Relaxed surfaces of VPd3S (Cc)

Miller indices refer to the conventional cell with roughly a = 7.2 Å, b = 7.2 Å, c = 5.6 Å, beta = 90.3°. A slab's termination, or an adsorbate's site, needn't be the most stable one. Unless it was free, the lattice is the bulk crystal's, which may come from another functional.

A (100) slab (24 Pd, 8 S and 8 V atoms), relaxed in r2SCAN with the first 14 atoms held:
40
Lattice="5.6148 0 0 0 7.3441 0 0 0 27.8917" pbc="T T F"
S 5.283 1.867 11.293
S 2.476 5.477 11.293
Pd 3.41 3.318 11.775
Pd 0.602 4.026 11.775
V 1.492 1.466 12.738
V 4.3 5.878 12.738
Pd 4.277 1.252 13.394
Pd 1.469 6.092 13.394
Pd 0.276 3.278 14.497
Pd 3.083 4.066 14.497
S 2.3 1.805 14.901
S 5.108 5.539 14.901
Pd 0.427 0.354 15.383
Pd 3.234 6.99 15.383
S 4.232 1.726 7.164
S 1.424 5.618 7.164
Pd 0.029 3.663 7.468
Pd 2.836 3.681 7.467
Pd 2.79 0.022 8.304
Pd 5.597 7.322 8.304
V 4.219 2.277 9.31
V 1.412 5.066 9.31
Pd 1.556 2.359 9.638
Pd 4.363 4.985 9.638
Pd 3.21 0.438 10.957
Pd 0.403 6.906 10.957
V 3.967 2.015 16.603
V 1.155 5.331 16.607
Pd 1.018 2.779 17.046
Pd 3.821 4.568 17.045
Pd 2.029 0.195 17.786
Pd 4.837 7.15 17.786
Pd 2.945 2.807 18.983
Pd 0.13 4.535 18.984
V 0.063 1.788 19.203
V 2.87 5.555 19.203
Pd 2.176 0.439 20.48
Pd 4.983 6.903 20.48
S 4.056 1.787 20.821
S 1.248 5.554 20.82

A (11-1) slab (36 Pd, 12 S and 12 V atoms, net moment 0.9 μB), relaxed in r2SCAN with the first 20 atoms held:
60
Lattice="8.9328 0 0 -3.3086 8.6322 0 0 0 25.6304" pbc="T T F"
Pd 7.731 1.483 11.14
Pd 1.61 5.799 11.14
Pd 1.445 2.115 11.828
Pd 4.257 6.431 11.828
Pd 5.107 1.87 12.147
Pd -1.014 6.186 12.147
S 0.505 4.198 12.562
S 4.972 4.251 12.595
S 3.317 8.514 12.562
S -1.149 8.567 12.595
V 7.214 3.583 12.912
V 1.094 7.899 12.912
V 2.748 4.213 13.302
V 5.56 8.529 13.302
Pd 3.099 1.524 14.129
Pd 5.911 5.84 14.129
Pd 0.452 2.422 14.386
Pd 3.265 6.738 14.386
Pd 6.761 1.348 14.491
Pd 0.64 5.664 14.491
S 3.997 1.733 7.384
S 3.193 7.2 7.55
S 0.259 2.222 8.016
Pd 4.459 4.04 8.073
Pd 7.131 3.323 8.215
Pd 1.081 8.02 8.173
S 6.493 5.676 8.251
Pd -1.662 8.558 8.29
Pd 7.754 0.481 8.518
Pd 2.071 5.33 8.586
V 2.349 2.343 8.798
V 4.495 6.445 9.203
V 5.284 1.897 9.36
V -0.586 6.44 9.512
Pd 0.168 3.75 10.02
Pd 2.583 8.154 10.366
Pd 3.231 0.456 10.477
Pd 6.2 4.637 10.532
Pd 3.428 3.718 10.583
Pd -2.782 7.894 10.619
Pd 4.821 3.363 14.873
Pd -1.208 7.661 15.301
Pd 1.44 8.523 15.439
Pd 7.376 3.846 15.552
Pd 5.079 8.379 15.853
Pd 2.586 4.37 16.016
V 5.179 5.782 16.485
V 2.997 1.628 16.644
V -0.511 5.657 16.755
V 6.519 1.504 17.019
Pd 0.695 2.751 17.064
Pd 3.019 6.998 17.069
Pd 4.727 3.491 17.493
Pd 0.274 7.834 17.738
Pd 1.052 0.135 17.879
S 1.402 5.441 17.854
S -2.21 6.272 18.177
S 4.631 1.231 18.301
Pd 7.328 3.88 18.311
S 8.198 1.603 18.491

A (011) slab (36 Pd, 12 S and 12 V atoms, net moment 0.2 μB), relaxed in r2SCAN with the first 22 atoms held:
60
Lattice="7.2258 0 0 0.2728 9.2405 0 0 0 27.8094" pbc="T T F"
Pd 2.007 5.667 11.615
V 4.828 1.222 11.737
Pd 6.643 3.348 11.94
Pd 0.432 7.882 12.118
V 4.964 6.43 12.187
Pd 1.871 1.974 12.323
Pd 3.167 8.594 12.418
Pd 3.908 3.824 12.547
S 6.949 0.937 12.668
S 7.085 5.607 12.706
Pd 5.62 8.585 13.844
V 1.215 4.14 13.966
Pd 3.031 6.266 14.168
Pd 3.772 1.56 14.346
V 1.078 0.108 14.415
Pd 6.507 2.272 14.646
Pd 5.484 4.893 14.552
Pd 0.295 6.742 14.776
S 3.336 3.856 14.897
S 3.472 8.526 14.934
Pd 1.735 2.263 16.072
Pd 6.643 9.184 16.397
S 1.262 4.278 6.973
Pd 0.319 6.695 7.511
S 1.648 8.851 7.491
Pd 0.556 2.037 7.909
Pd 3.126 3.096 7.923
V 6.469 4.323 8.134
V 6.622 9.028 8.118
Pd 5.029 6.648 8.318
Pd 2.401 5.547 8.73
Pd 5.375 2.045 9.048
Pd 2.869 0.593 9.309
V 1.476 7.821 9.612
V 1.358 3.466 9.959
Pd 4.612 4.548 10.028
Pd 6.978 5.886 10.129
S 3.552 7.065 10.254
Pd 5.521 8.443 10.347
Pd 0.238 0.906 10.365
S 3.459 2.567 10.473
V 4.786 6.983 16.096
Pd 7.132 4.223 16.533
Pd 2.384 5.338 16.535
V 4.713 2.792 16.657
Pd 1.762 8.015 16.721
Pd 3.71 0.375 17.016
V 7.06 6.726 17.652
Pd 4.907 5.044 17.908
V 0.332 1.958 18.128
S 4.86 7.484 18.327
Pd 2.598 3.526 18.419
S 5.662 2.885 18.906
Pd 2.771 6.515 18.914
Pd 6.388 9.161 19.059
Pd 0.252 4.663 19.166
Pd 1.895 9.068 19.279
Pd 3.936 1.447 19.423
S 0.685 6.991 19.747
S 1.66 2.015 19.956
